Relaxed crystal structures

Sr2AlTaN4 (I-4), relaxed in HSE06:
{"group": "I-4", "cell": {"a": 5.6, "c": 7.957}, "sites": [["Ta", "2a", 0, 0, 0], ["Al", "2c", 0, 0.5, 0.25], ["Sr", "2b", 0, 0, 0.5], ["Sr", "2d", 0, 0.5, 0.75], ["N", "8g", 0.1535, 0.2508, 0.1295]]}

SrZnTaN3 (Cc), relaxed in HSE06:
{"group": "Cc", "cell": {"a": 10.802, "b": 6.162, "c": 5.554, "beta": 89.27}, "sites": [["Sr", "4a", 0, 0.1887, 0.49], ["Ta", "4a", 0.1791, 0.3368, 0.0067], ["Zn", "4a", 0.834, 0.3447, 0.0172], ["N", "4a", 0.2047, 0.3748, 0.3552], ["N", "4a", 0.7971, 0.3607, 0.3777], ["N", "4a", 0.0132, 0.2338, 0.9688]]}

SrZn2TiTaN5 (Cc), relaxed in HSE06:
{"group": "Cc", "cell": {"a": 18.94, "b": 5.836, "c": 5.304, "beta": 89.49}, "sites": [["Sr", "4a", 0, 0.2145, 0.49], ["Ta", "4a", 0.1218, 0.3296, 0.0289], ["Zn", "4a", 0.2109, 0.1681, 0.52], ["Ti", "4a", 0.2964, 0.3344, 0.0111], ["Zn", "4a", 0.3635, 0.1388, 0.5394], ["N", "4a", 0.0322, 0.2142, 0.9668], ["N", "4a", 0.1261, 0.3568, 0.3972], ["N", "4a", 0.2092, 0.1662, 0.9103], ["N", "4a", 0.2968, 0.3563, 0.3758], ["N", "4a", 0.3742, 0.1707, 0.9031]]}

CaZn2TiTaN5 (Cc), relaxed in HSE06:
{"group": "Cc", "cell": {"a": 17.342, "b": 5.866, "c": 5.293, "beta": 89.21}, "sites": [["Ca", "4a", 0, 0.1879, 0.49], ["Ta", "4a", 0.1151, 0.3315, 0.0109], ["Zn", "4a", 0.2192, 0.1674, 0.5019], ["Ti", "4a", 0.3045, 0.3308, -0.0061], ["Zn", "4a", 0.3967, 0.1625, 0.5063], ["N", "4a", 0.0163, 0.2118, 0.9461], ["N", "4a", 0.1206, 0.3574, 0.3792], ["N", "4a", 0.207, 0.1643, 0.8931], ["N", "4a", 0.3078, 0.3593, 0.3594], ["N", "4a", 0.3849, 0.1606, 0.8845]]}

SrCdTaN3 (Cc), relaxed in HSE06:
{"group": "Cc", "cell": {"a": 11.121, "b": 6.447, "c": 5.683, "beta": 89.89}, "sites": [["Sr", "4a", 0, 0.1802, 0.49], ["Ta", "4a", 0.1709, 0.3403, 0.0069], ["Cd", "4a", 0.8306, 0.3383, 0.0102], ["N", "4a", 0.1841, 0.3856, 0.3496], ["N", "4a", 0.7981, 0.3347, 0.4043], ["N", "4a", 0.0179, 0.2127, 0.9527]]}

SrLaHfTaO4N2 (P21), relaxed in HSE06:
{"group": "P2_1", "cell": {"a": 5.716, "b": 5.748, "c": 8.174, "beta": 89.95}, "sites": [["Ta", "2a", 0.2522, 0.012, 0.7615], ["Hf", "2a", 0.7542, 0.4955, 0.7473], ["La", "2a", 0.7452, 0.029, 0.0027], ["Sr", "2a", 0.7441, 0.9777, 0.4993], ["N", "2a", 0.1754, 0.9756, 0.9943], ["N", "2a", 0.4598, 0.2734, 0.7859], ["O", "2a", 0.3, 0.0013, 0.505], ["O", "2a", 0.0534, 0.6965, 0.7213], ["O", "2a", 0.9617, 0.1919, 0.7184], ["O", "2a", 0.5334, 0.7827, 0.7833]]}

SrLaZrTaO4N2 (P21), relaxed in HSE06:
{"group": "P2_1", "cell": {"a": 5.727, "b": 5.762, "c": 8.186, "beta": 89.94}, "sites": [["Ta", "2a", 0.2519, 0.012, 0.7617], ["Zr", "2a", 0.7542, 0.4958, 0.7474], ["La", "2a", 0.7452, 0.0303, 0.0027], ["Sr", "2a", 0.7438, 0.9771, 0.4992], ["N", "2a", 0.1737, 0.9741, 0.994], ["N", "2a", 0.4586, 0.2736, 0.787], ["O", "2a", 0.301, 0.001, 0.5059], ["O", "2a", 0.0553, 0.6951, 0.7213], ["O", "2a", 0.9615, 0.1893, 0.718], ["O", "2a", 0.5333, 0.7842, 0.7843]]}

SrLaZrTaO4N2 (P21), relaxed in r2SCAN:
{"group": "P2_1", "cell": {"a": 5.743, "b": 5.775, "c": 8.206, "beta": 89.93}, "sites": [["Ta", "2a", 0.2522, 0.012, 0.7613], ["Zr", "2a", 0.7538, 0.4958, 0.7473], ["La", "2a", 0.7459, 0.0293, 0.0028], ["Sr", "2a", 0.7451, 0.9754, 0.4997], ["N", "2a", 0.1736, 0.9749, 0.9939], ["N", "2a", 0.458, 0.2742, 0.7867], ["O", "2a", 0.3021, 0.001, 0.5062], ["O", "2a", 0.0547, 0.6965, 0.7203], ["O", "2a", 0.9626, 0.1901, 0.7173], ["O", "2a", 0.5332, 0.7852, 0.7839]]}

SrLaTiTaO4N2 (P21), relaxed in HSE06:
{"group": "P2_1", "cell": {"a": 5.61, "b": 5.619, "c": 7.991, "beta": 90.07}, "sites": [["Ta", "2a", 0.2567, 0.01, 0.7503], ["Ti", "2a", 0.7538, 0.4939, 0.7624], ["La", "2a", 0.7468, 0.0186, 0.0021], ["Sr", "2a", 0.7475, 0.9886, 0.5005], ["N", "2a", 0.1934, 0.9811, 1.0024], ["N", "2a", 0.4793, 0.2662, 0.7775], ["O", "2a", 0.2872, -0.0089, 0.5016], ["O", "2a", 0.0342, 0.7002, 0.7297], ["O", "2a", 0.9691, 0.2068, 0.7276], ["O", "2a", 0.5296, 0.765, 0.7781]]}

SrCaTa2O4N2 (P21), relaxed in HSE06:
{"group": "P2_1", "cell": {"a": 5.606, "b": 5.634, "c": 8.008, "beta": 90.04}, "sites": [["Ta", "2a", 0.2455, 0.012, 0.7659], ["Ta", "2a", 0.7413, 0.4968, 0.7566], ["Ca", "2a", 0.7412, 0.0291, 0.002], ["Sr", "2a", 0.7513, 0.9826, 0.5014], ["N", "2a", 0.1746, 0.9939, 0.0001], ["N", "2a", 0.4741, 0.2842, 0.7812], ["O", "2a", 0.299, 1.0169, 0.497], ["O", "2a", 0.0371, 0.7255, 0.7147], ["O", "2a", 0.9731, 0.2271, 0.715], ["O", "2a", 0.5346, 0.7887, 0.7828]]}

SrLaTa2O3N3 (Pmc21), relaxed in HSE06:
{"group": "Pmc2_1", "cell": {"a": 8.015, "b": 5.722, "c": 5.719}, "sites": [["Sr", "2a", 0, 0.2482, 0], ["La", "2b", 0.5, 0.2493, 0.0307], ["Ta", "4c", 0.2563, 0.2405, 0.5148], ["O", "2a", 0, 0.2121, 0.4965], ["O", "4c", 0.2233, 0.4699, 0.2081], ["N", "2b", 0.5, 0.3187, 0.4851], ["N", "4c", 0.2802, 0.0219, 0.769]]}

SrLaZrTaO4N2 (Pc), relaxed in HSE06:
{"group": "Pc", "cell": {"a": 8.228, "b": 5.731, "c": 5.722, "beta": 89.71}, "sites": [["Ta", "2a", 0.26, 0.242, 0.518], ["Zr", "2a", 0.7512, 0.256, 0.5077], ["Sr", "2a", 0.0173, 0.2461, 0.9987], ["La", "2a", 0.4942, 0.2463, 0.0359], ["N", "2a", 0.4893, 0.3255, 0.4927], ["N", "2a", 0.2786, 0.0134, 0.7715], ["O", "2a", -0.0016, 0.199, 0.5162], ["O", "2a", 0.2109, 0.4815, 0.2335], ["O", "2a", 0.7712, 0.4342, 0.1882], ["O", "2a", 0.7048, 0.0464, 0.8006]]}

SrLaZrTaO4N2 (Pc), relaxed in HSE06:
{"group": "Pc", "cell": {"a": 16.363, "b": 5.736, "c": 5.741, "beta": 90.01}, "sites": [["Sr", "2a", 0.008, 0.2509, 0.995], ["Sr", "2a", 0.7565, 0.2513, 0.0353], ["La", "2a", 0.2488, 0.2513, 0.0406], ["La", "2a", 0.4963, 0.2512, 0.9851], ["Ta", "2a", 0.1328, 0.2397, 0.522], ["Ta", "2a", 0.3737, 0.231, 0.5148], ["Zr", "2a", 0.6248, 0.2461, 0.5091], ["Zr", "2a", 0.8799, 0.2505, 0.5083], ["N", "2a", 0.144, 0.0193, 0.7776], ["N", "2a", 0.2498, 0.3257, 0.4938], ["N", "2a", 0.3559, 0.0345, 0.7935], ["N", "2a", 0.4956, 0.185, 0.5236], ["O", "2a", 0.0051, 0.1984, 0.5143], ["O", "2a", 0.111, 0.4756, 0.225], ["O", "2a", 0.3909, 0.4606, 0.2128], ["O", "2a", 0.6057, 0.4478, 0.208], ["O", "2a", 0.6387, 0.062, 0.8224], ["O", "2a", 0.7512, 0.3107, 0.4892], ["O", "2a", 0.8918, 0.4528, 0.2083], ["O", "2a", 0.8622, 0.0425, 0.7981]]}
